Relaxed point defects in CaMgAl (Imma)

Each is one defect in a periodic cell, named by the atoms that it adds and removes. Nearby atoms may have rearranged, and its site needn't be the most stable one. Unless it was free, the lattice is the bulk crystal's, which may come from another functional.

One interstitial H atom (Al4Ca4HMg4), relaxed in r2SCAN with the lattice free:
13
Lattice="-5.952 0 0 0 -5.8976 0.0227 0 -0.0308 8.3214" pbc="T T T"
Al -0.002 -2.947 0.02
Al -0.002 -5.886 0.083
Ca -2.978 -1.472 1.082
Mg -4.465 -4.415 2.114
Mg -1.49 -4.415 2.114
Ca -0.002 -1.449 3.113
Al -2.978 -5.897 4.163
Al -2.978 -2.942 4.192
Ca -0.002 -4.406 5.285
Mg -4.474 -1.487 6.269
Mg -1.482 -1.487 6.269
Ca -2.978 -4.55 7.273
H -2.978 -0.904 7.307

One Ca vacancy (Al16Ca15Mg16), relaxed in r2SCAN:
47
Lattice="-5.9098 -5.945 8.3016 -5.9098 5.945 -8.3016 0 -23.7802 16.6033" pbc="T T T"
Ca -5.91 1.486 -3.086
Al -5.91 -5.994 0.041
Al -5.91 -2.924 0.041
Al -5.91 0.011 -0.021
Ca -8.864 -1.497 1.072
Ca -2.956 -1.497 1.072
Mg -7.387 -4.459 2.057
Mg -4.433 -4.459 2.057
Ca -5.91 -7.423 3.072
Al -8.783 -8.894 4.109
Al -3.036 -8.894 4.109
Al -8.875 -5.95 4.148
Al -2.944 -5.95 4.148
Ca -5.91 -4.459 5.244
Ca -5.91 -10.404 5.255
Mg -7.393 -13.364 6.24
Mg -4.427 -13.364 6.24
Mg -10.346 -7.438 6.22
Mg -7.393 -7.443 6.24
Mg -4.427 -7.443 6.24
Mg -1.474 -7.438 6.22
Ca -9.052 -10.404 7.104
Ca -2.768 -10.404 7.104
Al -5.91 -17.837 8.348
Al -5.91 -14.861 8.348
Al -5.91 -11.885 8.3
Al -5.91 -8.923 8.3
Ca -8.866 -13.365 9.374
Ca -2.954 -13.365 9.374
Mg -7.408 -16.349 10.418
Mg -4.412 -16.349 10.418
Mg -7.391 -10.404 10.356
Mg -4.428 -10.404 10.356
Ca -5.91 -19.268 11.421
Ca -5.91 -13.43 11.421
Al -8.854 -20.803 12.449
Al -2.966 -20.803 12.449
Al -8.946 -17.859 12.411
Al -2.873 -17.859 12.411
Mg -7.384 -19.315 14.521
Mg -4.436 -19.315 14.521
Ca -8.861 -22.294 15.521
Ca -2.959 -22.294 15.521
Al -5.91 -20.819 16.583
Mg -7.376 -22.294 18.662
Mg -4.443 -22.294 18.662
Ca -5.91 -25.274 19.675

One Mg vacancy (Al16Ca16Mg15), relaxed in r2SCAN:
47
Lattice="-5.9098 -5.945 8.3016 -5.9098 5.945 -8.3016 0 -23.7802 16.6033" pbc="T T T"
Al -2.969 2.98 -4.16
Ca -5.921 1.486 -3.077
Al -5.913 -2.969 0.005
Ca -8.882 -1.492 1.084
Ca -2.941 -1.477 1.081
Mg -7.393 -4.459 2.08
Mg -4.432 -4.459 2.075
Ca -5.924 -7.441 3.069
Al -8.879 -5.953 4.142
Al -2.951 -5.948 4.146
Al -2.951 -2.969 4.146
Al -8.858 -8.927 4.181
Ca -5.885 -10.404 5.247
Ca -5.913 -4.459 5.226
Mg -10.349 -7.443 6.222
Mg -7.387 -7.431 6.226
Mg -4.426 -7.419 6.231
Mg -1.477 -7.431 6.226
Ca -8.861 -10.404 7.226
Ca -2.943 -10.404 7.228
Al -5.917 -14.872 8.272
Al -5.896 -11.898 8.311
Al -0.003 -11.893 8.306
Al -5.896 -8.91 8.311
Al -5.917 -5.936 8.272
Ca -8.851 -13.386 9.383
Ca -2.972 -13.371 9.386
Mg -7.309 -16.349 10.328
Mg -1.556 -16.349 10.426
Mg -7.382 -10.404 10.372
Mg -4.432 -10.404 10.377
Ca -5.893 -19.327 11.368
Ca -5.893 -13.371 11.368
Al -8.817 -17.826 12.428
Al -8.817 -14.872 12.428
Al -2.948 -17.826 12.482
Ca -5.885 -16.349 13.53
Mg -10.336 -19.333 14.533
Mg -7.387 -19.321 14.528
Mg -4.439 -19.31 14.523
Mg -1.477 -19.321 14.528
Ca -8.89 -22.294 15.526
Ca -2.98 -22.294 15.507
Al -5.957 -23.771 16.628
Al -5.957 -20.817 16.628
Mg -4.432 -22.294 18.679
Ca -5.924 -25.257 19.673

One Al vacancy (Al15Ca16Mg16), relaxed in r2SCAN:
47
Lattice="-5.9098 -5.945 8.3016 -5.9098 5.945 -8.3016 0 -23.7802 16.6033" pbc="T T T"
Al -2.955 2.973 -4.151
Ca -5.91 1.489 -3.077
Mg -7.402 -1.483 -2.052
Mg -4.417 -1.483 -2.052
Al -5.91 -2.98 0.001
Al -5.91 0 0
Ca -8.82 -1.516 1.092
Ca -2.999 -1.516 1.092
Mg -10.339 -4.459 2.089
Mg -7.385 -4.472 2.079
Mg -4.435 -4.472 2.079
Mg -1.481 -4.459 2.089
Ca -5.91 -7.432 3.105
Al -2.955 -8.918 4.151
Al -8.84 -5.938 4.187
Al -2.98 -5.938 4.187
Al -2.955 -2.973 4.151
Ca -5.91 -10.426 5.192
Ca -5.91 -4.438 5.214
Mg -7.379 -7.465 6.243
Mg -4.441 -7.465 6.243
Ca -8.863 -10.402 7.216
Ca -2.956 -10.402 7.216
Al -5.91 -14.763 8.326
Al -5.91 -11.89 8.302
Al 0 -11.89 8.302
Al -5.91 -9.017 8.278
Ca -8.863 -13.378 9.388
Ca -2.956 -13.378 9.388
Mg -7.379 -16.315 10.36
Mg -4.441 -16.315 10.36
Ca -5.91 -19.343 11.389
Ca -5.91 -13.354 11.411
Al -8.84 -17.842 12.416
Al -2.98 -17.842 12.416
Al -2.955 -14.863 12.452
Ca -5.91 -16.348 13.499
Mg -10.339 -19.322 14.515
Mg -7.385 -19.309 14.524
Mg -4.435 -19.309 14.524
Mg -1.481 -19.322 14.515
Ca -8.82 -22.264 15.511
Ca -2.999 -22.264 15.511
Al -5.91 -20.8 16.602
Mg -7.402 -22.297 18.655
Mg -4.417 -22.297 18.655
Ca -5.91 -25.27 19.68
